Relaxed structures from a DFT study of gaseous Zr(NMe2)2; name: bis(dimethylamido)zirconium

They can include metastable forms and fragments. An ion may have rearranged or come apart. Learned potentials proposed many of the starting structures.

The neutral form of Zr(NMe2)2 (4 C, 12 H, 2 N and 1 Zr atoms, singlet), relaxed in ωB97X-D3(BJ):
19
pbc="F F F"
Zr -0.048 -0.884 0.613
C -1.843 1.753 0.222
N -1.507 0.475 0.804
C -2.453 0.012 1.805
H -1.886 2.552 0.987
H -2.825 1.724 -0.289
H -1.084 2.04 -0.523
H -3.469 -0.128 1.39
H -2.521 0.7 2.669
H -2.139 -0.974 2.211
C 1.956 0.272 -1.617
N 1.495 -0.696 -0.65
C 2.349 -1.865 -0.528
H 2.961 0.66 -1.36
H 2.015 -0.162 -2.634
H 1.264 1.128 -1.654
H 1.937 -2.572 0.225
H 2.428 -2.429 -1.477
H 3.37 -1.606 -0.19

The cation of Zr(NMe2)2 (4 C, 12 H, 2 N and 1 Zr atoms, charge +1, doublet), relaxed in ωB97X-D3(BJ):
19
pbc="F F F"
Zr -0.342 -1.245 0.3
C -1.684 1.656 0.064
N -1.458 0.322 0.597
C -2.238 0.007 1.796
H -1.417 2.425 0.809
H -2.743 1.789 -0.212
H -1.07 1.81 -0.834
H -3.321 0.011 1.59
H -2.02 0.701 2.625
H -1.989 -1.012 2.179
C 1.723 0.323 -1.586
N 1.243 -0.732 -0.708
C 2.246 -1.746 -0.371
H 2.558 0.87 -1.119
H 2.072 -0.099 -2.543
H 0.911 1.033 -1.796
H 1.827 -2.504 0.335
H 2.583 -2.298 -1.264
H 3.119 -1.309 0.141

The anion of Zr(NMe2)2 (4 C, 12 H, 2 N and 1 Zr atoms, charge -1, doublet), relaxed in ωB97X-D3(BJ):
19
pbc="F F F"
Zr -0.07 -0.949 0.619
C -1.834 1.695 0.26
N -1.616 0.423 0.901
C -2.651 0.128 1.87
H -1.836 2.539 0.986
H -2.806 1.735 -0.283
H -1.038 1.897 -0.477
H -3.661 0.077 1.406
H -2.696 0.887 2.682
H -2.467 -0.851 2.352
C 1.947 0.22 -1.572
N 1.581 -0.823 -0.649
C 2.548 -1.902 -0.652
H 2.931 0.678 -1.325
H 2.017 -0.148 -2.621
H 1.195 1.028 -1.557
H 2.25 -2.695 0.059
H 2.645 -2.381 -1.651
H 3.562 -1.559 -0.348
